Relaxed crystal structures

SiC53 (F-43m), relaxed in HSE06:
{"group": "F-43m", "cell": {"a": 10.744}, "sites": [["Si", "4a", 0, 0, 0], ["C", "16e", 0.0924, 0.0924, 0.0924], ["C", "48h", 0.1687, 0.1687, 0.0011], ["C", "24f", 0.3336, 0, 0], ["C", "16e", 0.3335, 0.3335, 0.3335], ["C", "16e", 0.6665, 0.6665, 0.6665], ["C", "48h", 0.0832, 0.0832, 0.7496], ["C", "24g", 0.0826, 0.25, 0.25], ["C", "4d", 0.75, 0.75, 0.75], ["C", "16e", 0.4167, 0.4167, 0.4167]]}

C53O (F-43m), relaxed in HSE06:
{"group": "F-43m", "cell": {"a": 10.682}, "sites": [["O", "4a", 0, 0, 0], ["C", "16e", 0.0921, 0.0921, 0.0921], ["C", "48h", 0.1669, 0.1669, 0.0006], ["C", "24f", 0.3334, 0, 0], ["C", "16e", 0.3335, 0.3335, 0.3335], ["C", "16e", 0.6667, 0.6667, 0.6667], ["C", "48h", 0.0831, 0.0831, 0.7502], ["C", "24g", 0.083, 0.25, 0.25], ["C", "4d", 0.75, 0.75, 0.75], ["C", "16e", 0.4167, 0.4167, 0.4167]]}

C53O (R3m), relaxed in HSE06:
{"group": "R3m", "cell": {"a": 7.515, "c": 18.637}, "sites": [["O", "3a", 0, 0, 0.9816], ["C", "3a", 0, 0, 0.0968], ["C", "9b", 0.1141, 0.8859, 0.9685], ["C", "9b", 0.8905, 0.1095, 0.113], ["C", "9b", 0.1121, 0.8879, 0.8879], ["C", "18c", 0.6697, 1.0013, 1.0004], ["C", "9b", 0.2219, 0.7781, 0.1111], ["C", "9b", 0.7777, 0.2223, 0.8887], ["C", "3a", 0, 0, 0.3337], ["C", "9b", 0.4446, 0.5554, 0.8892], ["C", "3a", 0, 0, 0.6668], ["C", "9b", 0.8886, 0.1114, 0.7774], ["C", "9b", 0.7779, 0.2221, 0.9721], ["C", "9b", 0.8885, 0.1115, 0.8606], ["C", "18c", -0.0003, 0.3312, 0.0837], ["C", "9b", 0.888, 0.112, 0.1951], ["C", "9b", 0.111, 0.889, 0.3057], ["C", "3a", 0, 0, 0.75], ["C", "3a", 0, 0, 0.4169], ["C", "9b", 0.5555, 0.4445, 0.8611]]}

TiC53 (F-43m), relaxed in HSE06:
{"group": "F-43m", "cell": {"a": 10.781}, "sites": [["Ti", "4a", 0, 0, 0], ["C", "16e", 0.0979, 0.0979, 0.0979], ["C", "48h", 0.1688, 0.1688, 0.0015], ["C", "24f", 0.3336, 0, 0], ["C", "16e", 0.3336, 0.3336, 0.3336], ["C", "16e", 0.6665, 0.6665, 0.6665], ["C", "48h", 0.083, 0.083, 0.7496], ["C", "24g", 0.0822, 0.25, 0.25], ["C", "4d", 0.75, 0.75, 0.75], ["C", "16e", 0.4168, 0.4168, 0.4168]]}

RuC53 (F-43m), relaxed in HSE06:
{"group": "F-43m", "cell": {"a": 10.782}, "sites": [["Ru", "4a", 0, 0, 0], ["C", "16e", 0.0965, 0.0965, 0.0965], ["C", "48h", 0.1691, 0.1691, 0.0015], ["C", "24f", 0.3336, 0, 0], ["C", "16e", 0.3335, 0.3335, 0.3335], ["C", "16e", 0.6665, 0.6665, 0.6665], ["C", "48h", 0.083, 0.083, 0.7496], ["C", "24g", 0.0826, 0.25, 0.25], ["C", "4d", 0.75, 0.75, 0.75], ["C", "16e", 0.4168, 0.4168, 0.4168]]}

C51O (R3), relaxed in HSE06:
{"group": "R3", "cell": {"a": 9.026, "c": 12.436}, "sites": [["O", "3a", 0, 0, 0.9686], ["C", "3a", 0, 0, 0.146], ["C", "3a", 0, 0, 0.5002], ["C", "3a", 0, 0, 0.6246], ["C", "9b", 0.2285, 0.9255, 0.0022], ["C", "9b", 0.7725, 0.0768, -0.0006], ["C", "9b", 0.4617, 0.8469, 0.0017], ["C", "9b", 0.5385, 0.1533, -0.0007], ["C", "9b", 0.2287, 0.9246, 0.1266], ["C", "9b", 0.7718, 0.0755, 0.124], ["C", "9b", 0.4619, 0.8467, 0.1257], ["C", "9b", 0.5377, 0.1527, 0.1233], ["C", "9b", 0.131, 0.1838, 0.9517], ["C", "9b", 0.8983, 0.2563, 0.958], ["C", "9b", 0.4344, 0.4098, 0.9583], ["C", "9b", 0.2035, 0.4834, 0.9613], ["C", "9b", 0.8738, 0.8229, 0.1712], ["C", "9b", 0.5651, 0.5906, 0.1665], ["C", "9b", 0.102, 0.7442, 0.1668], ["C", "9b", 0.797, 0.5163, 0.1627]]}

C51O (R3), relaxed in HSEsol:
{"group": "R3", "cell": {"a": 8.995, "c": 12.396}, "sites": [["O", "3a", 0, 0, 0.9682], ["C", "3a", 0, 0, 0.1457], ["C", "3a", 0, 0, 0.5002], ["C", "3a", 0, 0, 0.6246], ["C", "9b", 0.2284, 0.9255, 0.0022], ["C", "9b", 0.7726, 0.0769, -0.0006], ["C", "9b", 0.4617, 0.8469, 0.0017], ["C", "9b", 0.5385, 0.1533, -0.0007], ["C", "9b", 0.2287, 0.9247, 0.1266], ["C", "9b", 0.7719, 0.0756, 0.124], ["C", "9b", 0.4619, 0.8467, 0.1257], ["C", "9b", 0.5378, 0.1527, 0.1232], ["C", "9b", 0.1306, 0.1834, 0.9517], ["C", "9b", 0.8983, 0.2564, 0.958], ["C", "9b", 0.4343, 0.4097, 0.9582], ["C", "9b", 0.2035, 0.4834, 0.9613], ["C", "9b", 0.8737, 0.8228, 0.1712], ["C", "9b", 0.5651, 0.5906, 0.1665], ["C", "9b", 0.102, 0.7442, 0.1668], ["C", "9b", 0.797, 0.5163, 0.1626]]}

C51S (R3), relaxed in HSE06:
{"group": "R3", "cell": {"a": 9.107, "c": 12.497}, "sites": [["S", "3a", 0, 0, 0.9882], ["C", "3a", 0, 0, 0.1564], ["C", "3a", 0, 0, 0.5003], ["C", "3a", 0, 0, 0.6247], ["C", "9b", 0.2325, 0.9237, 0.0021], ["C", "9b", 0.7664, 0.076, 0.9987], ["C", "9b", 0.462, 0.8465, 0.0018], ["C", "9b", 0.5374, 0.1537, 0.9993], ["C", "9b", 0.2292, 0.9239, 0.1264], ["C", "9b", 0.7705, 0.0738, 0.1227], ["C", "9b", 0.4617, 0.8463, 0.1257], ["C", "9b", 0.5372, 0.1525, 0.1235], ["C", "9b", 0.1402, 0.1969, 0.9505], ["C", "9b", 0.8973, 0.2556, 0.9578], ["C", "9b", 0.4377, 0.4122, 0.9584], ["C", "9b", 0.2032, 0.4854, 0.9617], ["C", "9b", 0.8725, 0.8215, 0.1726], ["C", "9b", 0.5647, 0.5903, 0.1665], ["C", "9b", 0.1031, 0.7447, 0.1666], ["C", "9b", 0.7986, 0.5184, 0.1621]]}

C49O (R3m), relaxed in HSE06:
{"group": "R3m", "cell": {"a": 12.517, "c": 6.221}, "sites": [["O", "3a", 0, 0, 0.9387], ["C", "3a", 0, 0, 0.2909], ["C", "9b", 0.2, 0.8, 0], ["C", "9b", 0.3993, 0.6007, 0.0064], ["C", "9b", 0.5987, 0.4013, 0.9953], ["C", "9b", 0.8007, 0.1993, 0.0031], ["C", "18c", 0.1979, -0.0009, 0.0009], ["C", "18c", 0.3995, -0.0007, -0.0001], ["C", "9b", 0.1994, 0.8006, 0.2476], ["C", "9b", 0.4015, 0.5985, 0.2522], ["C", "9b", 0.5981, 0.4019, 0.2383], ["C", "9b", 0.8003, 0.1997, 0.2507], ["C", "18c", 0.1988, 0, 0.2512], ["C", "18c", 0.4006, 0.0007, 0.2504]]}

ZrC53 (F-43m), relaxed in r2SCAN:
{"group": "F-43m", "cell": {"a": 10.881}, "sites": [["Zr", "4a", 0, 0, 0], ["C", "16e", 0.1023, 0.1023, 0.1023], ["C", "48h", 0.1694, 0.1694, 0.0025], ["C", "24f", 0.3338, 0, 0], ["C", "16e", 0.3337, 0.3337, 0.3337], ["C", "16e", 0.6665, 0.6665, 0.6665], ["C", "48h", 0.0828, 0.0828, 0.7495], ["C", "24g", 0.0817, 0.25, 0.25], ["C", "4d", 0.75, 0.75, 0.75], ["C", "16e", 0.4168, 0.4168, 0.4168]]}

ZrC53 (F-43m), relaxed in HSE06:
{"group": "F-43m", "cell": {"a": 10.833}, "sites": [["Zr", "4a", 0, 0, 0], ["C", "16e", 0.1023, 0.1023, 0.1023], ["C", "48h", 0.1695, 0.1695, 0.0023], ["C", "24f", 0.3338, 0, 0], ["C", "16e", 0.3337, 0.3337, 0.3337], ["C", "16e", 0.6665, 0.6665, 0.6665], ["C", "48h", 0.0828, 0.0828, 0.7495], ["C", "24g", 0.0817, 0.25, 0.25], ["C", "4d", 0.75, 0.75, 0.75], ["C", "16e", 0.4168, 0.4168, 0.4168]]}
